Relaxed structures: Im-3m Nb(110) on Pmc21 AlInN2(100) [wurtzite (11-20)]

12 cells of Nb(110) on 3 of AlInN2(100), with [1-1-1] along [010]; the film is strained by +1.0% and −0.2% in the plane and −0.6% along its normal. The learned potential PET-MAD placed the film on the substrate, for up to three pairs of terminations. DFT then relaxed up to 6 Å on each side of the interface, with the rest of the substrate held and the rest of the film rigid, and the same atoms of each slab alone.

The interface (Al36In36N72Nb60), relaxed in r2SCAN+rVV10:
204
Lattice="0 5.7621 0 -16.1045 0 0 0 0 43.2" pbc="T T F"
N -14.281 2.096 6.699
N -8.913 2.096 6.699
N -3.545 2.096 6.699
N -11.597 3.668 6.698
N -6.228 3.668 6.698
N -0.86 3.668 6.698
Al -16.03 2.176 7.013
Al -10.662 2.176 7.013
Al -5.294 2.176 7.013
Al -13.345 3.588 7.013
Al -7.977 3.588 7.013
Al -2.609 3.588 7.013
In -13.446 0.976 8.284
In -8.078 0.976 8.284
In -2.71 0.976 8.284
In -10.763 4.79 8.284
In -5.394 4.79 8.284
In -0.026 4.79 8.284
N -11.272 1.093 8.406
N -5.904 1.093 8.406
N -0.536 1.093 8.406
N -13.955 4.671 8.406
N -8.587 4.671 8.406
N -3.219 4.671 8.406
Al -16.089 1.969 10.042
Al -10.721 1.969 10.042
Al -5.353 1.969 10.042
N -14.203 2.084 9.994
N -8.835 2.084 9.994
N -3.467 2.084 9.994
N -11.517 3.679 9.993
N -6.149 3.679 9.993
N -0.781 3.679 9.993
Al -13.404 3.794 10.042
Al -8.036 3.794 10.042
Al -2.668 3.794 10.042
In -13.416 1.014 11.655
In -8.048 1.014 11.655
In -2.68 1.014 11.655
N -11.235 1.093 11.655
N -5.867 1.093 11.655
N -0.499 1.093 11.655
In -16.101 4.748 11.655
N -13.919 4.669 11.655
In -10.732 4.748 11.655
N -8.551 4.669 11.655
In -5.364 4.748 11.655
N -3.183 4.669 11.655
Al -16.093 1.957 13.299
Al -10.725 1.957 13.299
Al -5.357 1.957 13.299
N -14.217 2.109 13.299
N -8.849 2.109 13.299
N -3.481 2.109 13.299
N -11.533 3.653 13.299
N -6.164 3.653 13.299
N -0.796 3.653 13.299
Al -13.409 3.805 13.299
Al -8.041 3.805 13.299
Al -2.673 3.805 13.299
In -13.416 1.014 14.943
In -8.048 1.014 14.943
In -2.68 1.014 14.943
N -11.235 1.093 14.943
N -5.867 1.093 14.943
N -0.499 1.093 14.943
In -16.101 4.748 14.943
N -13.919 4.669 14.943
In -10.732 4.748 14.943
N -8.551 4.669 14.943
In -5.364 4.748 14.943
N -3.183 4.669 14.943
Al -16.093 1.957 16.587
Al -10.725 1.957 16.587
Al -5.357 1.957 16.587
N -14.217 2.109 16.587
N -8.849 2.109 16.587
N -3.481 2.109 16.587
N -11.533 3.653 16.587
N -6.164 3.653 16.587
N -0.796 3.653 16.587
Al -13.409 3.805 16.587
Al -8.041 3.805 16.587
Al -2.673 3.805 16.587
In -13.416 1.014 18.231
In -8.048 1.014 18.231
In -2.68 1.014 18.231
N -11.235 1.093 18.231
N -5.867 1.093 18.231
N -0.499 1.093 18.231
In -16.101 4.748 18.231
N -13.919 4.669 18.231
In -10.732 4.748 18.231
N -8.551 4.669 18.231
In -5.364 4.748 18.231
N -3.183 4.669 18.231
Al -16.093 1.957 19.875
Al -10.725 1.957 19.875
Al -5.357 1.957 19.875
N -14.217 2.109 19.875
N -8.849 2.109 19.875
N -3.481 2.109 19.875
N -11.533 3.653 19.875
N -6.164 3.653 19.875
N -0.796 3.653 19.875
Al -13.409 3.805 19.875
Al -8.041 3.805 19.875
Al -2.673 3.805 19.875
In -13.416 1 21.523
N -11.241 1.047 21.479
In -8.063 1.013 21.536
N -5.883 1.088 21.509
N -0.524 1.092 21.488
N -13.93 4.671 21.492
N -8.563 4.673 21.513
In -5.385 4.749 21.534
N -3.21 4.713 21.473
In -0.001 4.765 21.526
In -2.699 1.043 21.555
In -10.742 4.713 21.558
Al -10.765 1.86 23.121
Al -5.394 1.937 23.146
Al -0.007 1.963 23.093
N -14.239 2.105 23.145
N -0.837 3.653 23.141
Al -13.444 3.8 23.114
Al -2.705 3.894 23.098
N -8.89 2.126 23.171
N -3.523 2.202 23.166
N -11.569 3.559 23.168
N -6.198 3.634 23.174
Al -8.073 3.828 23.154
N -11.262 0.898 24.687
N -5.887 1.035 24.746
N -0.494 1.097 24.688
N -14.006 4.684 24.682
N -3.159 4.859 24.677
N -8.555 4.702 24.769
In -8.229 1.21 24.936
In -5.486 4.552 24.924
In -13.618 1.209 24.955
In -2.838 1.416 24.985
In -10.869 4.331 24.993
In -0.284 4.563 24.957
Nb -11.209 0.815 26.636
Nb -0.354 1.254 26.621
Nb -13.954 4.522 26.608
Nb -3.124 4.927 26.644
Nb -5.886 0.974 26.731
Nb -8.483 4.788 26.752
Nb -8.607 2.052 27.59
Nb -5.793 3.685 27.58
Nb -13.809 1.728 27.684
Nb -3.13 2.332 27.651
Nb -11.257 3.404 27.652
Nb -0.552 4.037 27.678
Nb -1.743 0.835 29.438
Nb -12.632 4.947 29.436
Nb -15.237 0.014 29.548
Nb -7.185 0.011 29.497
Nb -4.493 4.823 29.547
Nb -9.884 0.968 29.581
Nb -4.64 1.881 29.741
Nb -15.243 2.899 29.674
Nb -7.2 2.896 29.702
Nb -9.75 3.913 29.73
Nb -12.46 2.003 29.835
Nb -1.932 3.776 29.828
Nb -11.218 0.017 31.947
Nb -3.165 0.017 31.947
Nb -13.902 0.977 31.947
Nb -5.849 0.977 31.947
Nb -8.534 1.937 31.947
Nb -0.481 1.937 31.947
Nb -11.218 2.898 31.947
Nb -3.165 2.898 31.947
Nb -13.902 3.858 31.947
Nb -5.849 3.858 31.947
Nb -8.534 4.818 31.947
Nb -0.481 4.818 31.947
Nb -15.247 0.017 34.281
Nb -7.195 0.017 34.281
Nb -9.879 0.977 34.281
Nb -1.827 0.977 34.281
Nb -12.563 1.938 34.281
Nb -4.511 1.938 34.281
Nb -15.247 2.898 34.281
Nb -7.195 2.898 34.281
Nb -9.879 3.858 34.281
Nb -1.827 3.858 34.281
Nb -12.563 4.819 34.281
Nb -4.511 4.819 34.281
Nb -11.223 0.012 36.494
Nb -3.171 0.012 36.494
Nb -13.907 0.972 36.494
Nb -5.855 0.972 36.494
Nb -8.539 1.933 36.494
Nb -0.487 1.933 36.494
Nb -11.223 2.893 36.494
Nb -3.171 2.893 36.494
Nb -13.907 3.853 36.494
Nb -5.855 3.853 36.494
Nb -8.539 4.814 36.494
Nb -0.487 4.814 36.494

The strained slab of Im-3m Nb(110) alone (Nb60), relaxed in r2SCAN+rVV10:
60
Lattice="0 5.7621 0 -16.1045 0 0 0 0 22.4" pbc="T T F"
Nb -3.167 0.005 6.653
Nb -13.9 0.961 6.657
Nb -5.849 0.962 6.655
Nb -8.536 1.925 6.656
Nb -0.484 1.922 6.655
Nb -11.218 2.882 6.653
Nb -3.165 2.884 6.653
Nb -13.9 3.844 6.655
Nb -5.847 3.842 6.656
Nb -8.534 4.804 6.655
Nb -0.483 4.806 6.657
Nb -11.217 5.761 6.653
Nb -15.238 0.01 8.868
Nb -7.185 0.01 8.868
Nb -9.87 0.971 8.867
Nb -1.819 0.971 8.867
Nb -12.554 1.93 8.866
Nb -4.503 1.931 8.867
Nb -15.238 2.891 8.866
Nb -7.186 2.891 8.867
Nb -9.868 3.851 8.867
Nb -1.818 3.852 8.866
Nb -12.552 4.811 8.868
Nb -4.501 4.811 8.867
Nb -11.204 0.012 11.2
Nb -3.152 0.012 11.2
Nb -13.889 0.973 11.2
Nb -5.836 0.973 11.2
Nb -8.52 1.933 11.2
Nb -0.468 1.933 11.2
Nb -11.204 2.894 11.2
Nb -3.152 2.894 11.2
Nb -13.889 3.854 11.2
Nb -5.836 3.854 11.2
Nb -8.52 4.814 11.2
Nb -0.468 4.814 11.2
Nb -15.234 0.013 13.534
Nb -7.182 0.013 13.534
Nb -9.866 0.973 13.534
Nb -1.814 0.973 13.534
Nb -12.55 1.933 13.534
Nb -4.498 1.933 13.534
Nb -15.234 2.894 13.534
Nb -7.182 2.894 13.534
Nb -9.866 3.854 13.534
Nb -1.814 3.854 13.534
Nb -12.55 4.814 13.534
Nb -4.498 4.814 13.534
Nb -11.21 0.008 15.747
Nb -3.158 0.008 15.747
Nb -13.894 0.968 15.747
Nb -5.842 0.968 15.747
Nb -8.526 1.929 15.747
Nb -0.474 1.929 15.747
Nb -11.21 2.889 15.747
Nb -3.158 2.889 15.747
Nb -13.894 3.849 15.747
Nb -5.842 3.849 15.747
Nb -8.526 4.81 15.747
Nb -0.474 4.81 15.747

The interface (Al36In36N72Nb60), relaxed in r2SCAN+rVV10:
204
Lattice="0 5.7621 0 -16.1045 0 0 0 0 43.2" pbc="T T F"
N -11.294 1.071 7.028
N -5.925 1.071 7.028
N -0.557 1.071 7.028
N -13.979 4.695 7.03
N -8.611 4.695 7.03
N -3.243 4.695 7.03
In -13.349 0.914 7.07
In -7.981 0.914 7.07
In -2.613 0.914 7.07
In -16.035 4.851 7.067
In -10.666 4.851 7.067
In -5.298 4.851 7.067
Al -10.748 1.951 8.589
Al -5.379 1.951 8.589
Al -0.011 1.951 8.589
N -14.235 2.113 8.573
N -8.867 2.113 8.573
N -3.499 2.113 8.573
N -11.55 3.653 8.572
N -6.182 3.653 8.572
N -0.814 3.653 8.572
Al -13.431 3.813 8.589
Al -8.063 3.813 8.589
Al -2.695 3.813 8.589
In -13.43 1.01 10.252
In -8.062 1.01 10.252
In -2.693 1.01 10.252
N -11.246 1.095 10.256
N -5.878 1.095 10.256
N -0.51 1.095 10.256
N -13.929 4.669 10.257
N -8.561 4.669 10.257
N -3.193 4.669 10.257
In -10.745 4.753 10.253
In -5.377 4.753 10.253
In -0.009 4.753 10.253
Al -16.093 1.957 11.888
Al -10.725 1.957 11.888
Al -5.357 1.957 11.888
N -14.217 2.109 11.888
N -8.849 2.109 11.888
N -3.481 2.109 11.888
N -11.533 3.653 11.888
N -6.164 3.653 11.888
N -0.796 3.653 11.888
Al -13.409 3.805 11.888
Al -8.041 3.805 11.888
Al -2.673 3.805 11.888
In -13.416 1.014 13.532
In -8.048 1.014 13.532
In -2.68 1.014 13.532
N -11.235 1.093 13.532
N -5.867 1.093 13.532
N -0.499 1.093 13.532
In -16.101 4.748 13.532
N -13.919 4.669 13.532
In -10.732 4.748 13.532
N -8.551 4.669 13.532
In -5.364 4.748 13.532
N -3.183 4.669 13.532
Al -16.093 1.957 15.176
Al -10.725 1.957 15.176
Al -5.357 1.957 15.176
N -14.217 2.109 15.176
N -8.849 2.109 15.176
N -3.481 2.109 15.176
N -11.533 3.653 15.176
N -6.164 3.653 15.176
N -0.796 3.653 15.176
Al -13.409 3.805 15.176
Al -8.041 3.805 15.176
Al -2.673 3.805 15.176
In -13.416 1.014 16.82
In -8.048 1.014 16.82
In -2.68 1.014 16.82
N -11.235 1.093 16.82
N -5.867 1.093 16.82
N -0.499 1.093 16.82
In -16.101 4.748 16.82
N -13.919 4.669 16.82
In -10.732 4.748 16.82
N -8.551 4.669 16.82
In -5.364 4.748 16.82
N -3.183 4.669 16.82
Al -16.093 1.957 18.464
Al -10.725 1.957 18.464
Al -5.357 1.957 18.464
N -14.217 2.109 18.464
N -8.849 2.109 18.464
N -3.481 2.109 18.464
N -11.533 3.653 18.464
N -6.164 3.653 18.464
N -0.796 3.653 18.464
Al -13.409 3.805 18.464
Al -8.041 3.805 18.464
Al -2.673 3.805 18.464
In -13.416 1.014 20.108
In -8.048 1.014 20.108
In -2.68 1.014 20.108
N -11.235 1.093 20.108
N -5.867 1.093 20.108
N -0.499 1.093 20.108
In -16.101 4.748 20.108
N -13.919 4.669 20.108
In -10.732 4.748 20.108
N -8.551 4.669 20.108
In -5.364 4.748 20.108
N -3.183 4.669 20.108
Al -16.091 1.954 21.71
Al -10.727 1.977 21.704
Al -5.351 1.994 21.714
Al -13.408 3.775 21.719
Al -8.044 3.806 21.71
Al -2.669 3.782 21.701
N -14.2 2.066 21.81
N -8.842 2.103 21.792
N -3.463 2.073 21.823
N -11.52 3.684 21.815
N -6.155 3.702 21.809
N -0.783 3.657 21.791
N -0.553 1.017 23.232
N -11.309 1.064 23.249
N -8.634 4.734 23.236
N -3.261 4.706 23.227
N -5.95 1.145 23.288
N -13.986 4.63 23.301
In -13.479 0.962 23.522
In -8.116 1.055 23.528
In -0.059 4.69 23.543
In -5.419 4.826 23.507
In -2.73 1.012 23.594
In -10.81 4.744 23.573
Al -10.812 1.861 24.833
Al -2.787 3.91 24.819
Al -0.145 1.684 24.891
Al -5.533 2.01 24.87
Al -13.589 3.819 24.919
Al -8.201 4.026 24.873
N -8.952 2.257 25.233
N -0.923 3.471 25.213
N -14.341 2.025 25.299
N -3.684 2.286 25.28
N -11.714 3.482 25.288
N -6.313 3.763 25.27
Nb -1.525 5.149 26.821
Nb -14.942 0.287 26.932
Nb -9.617 0.638 26.901
Nb -12.51 1.883 26.899
Nb -1.876 2.159 26.874
Nb -7.221 2.37 26.938
Nb -9.881 3.6 26.925
Nb -4.527 4.045 26.865
Nb -15.275 3.223 26.958
Nb -12.309 4.821 27.031
Nb -6.985 5.298 26.961
Nb -4.402 1.123 27.081
Nb -3.054 5.534 29.243
Nb -5.796 0.573 29.341
Nb -13.786 0.822 29.297
Nb -8.45 1.589 29.277
Nb -0.407 1.593 29.252
Nb -11.134 2.661 29.269
Nb -3.096 2.65 29.307
Nb -5.776 3.431 29.266
Nb -13.773 3.709 29.287
Nb -8.434 4.467 29.255
Nb -0.364 4.482 29.266
Nb -11.084 5.559 29.284
Nb -9.794 0.679 31.58
Nb -1.741 0.679 31.58
Nb -12.478 1.639 31.58
Nb -4.425 1.639 31.58
Nb -15.162 2.6 31.58
Nb -7.109 2.6 31.58
Nb -9.794 3.56 31.58
Nb -1.741 3.56 31.58
Nb -12.478 4.52 31.58
Nb -4.425 4.52 31.58
Nb -15.162 5.481 31.58
Nb -7.109 5.481 31.58
Nb -13.823 0.679 33.915
Nb -5.771 0.679 33.915
Nb -8.455 1.64 33.915
Nb -0.403 1.64 33.915
Nb -11.139 2.6 33.915
Nb -3.087 2.6 33.915
Nb -13.823 3.56 33.915
Nb -5.771 3.56 33.915
Nb -8.455 4.521 33.915
Nb -0.403 4.521 33.915
Nb -11.139 5.481 33.915
Nb -3.087 5.481 33.915
Nb -9.799 0.674 36.128
Nb -1.747 0.674 36.128
Nb -12.483 1.635 36.128
Nb -4.431 1.635 36.128
Nb -15.167 2.595 36.128
Nb -7.115 2.595 36.128
Nb -9.799 3.555 36.128
Nb -1.747 3.555 36.128
Nb -12.483 4.516 36.128
Nb -4.431 4.516 36.128
Nb -15.167 5.476 36.128
Nb -7.115 5.476 36.128
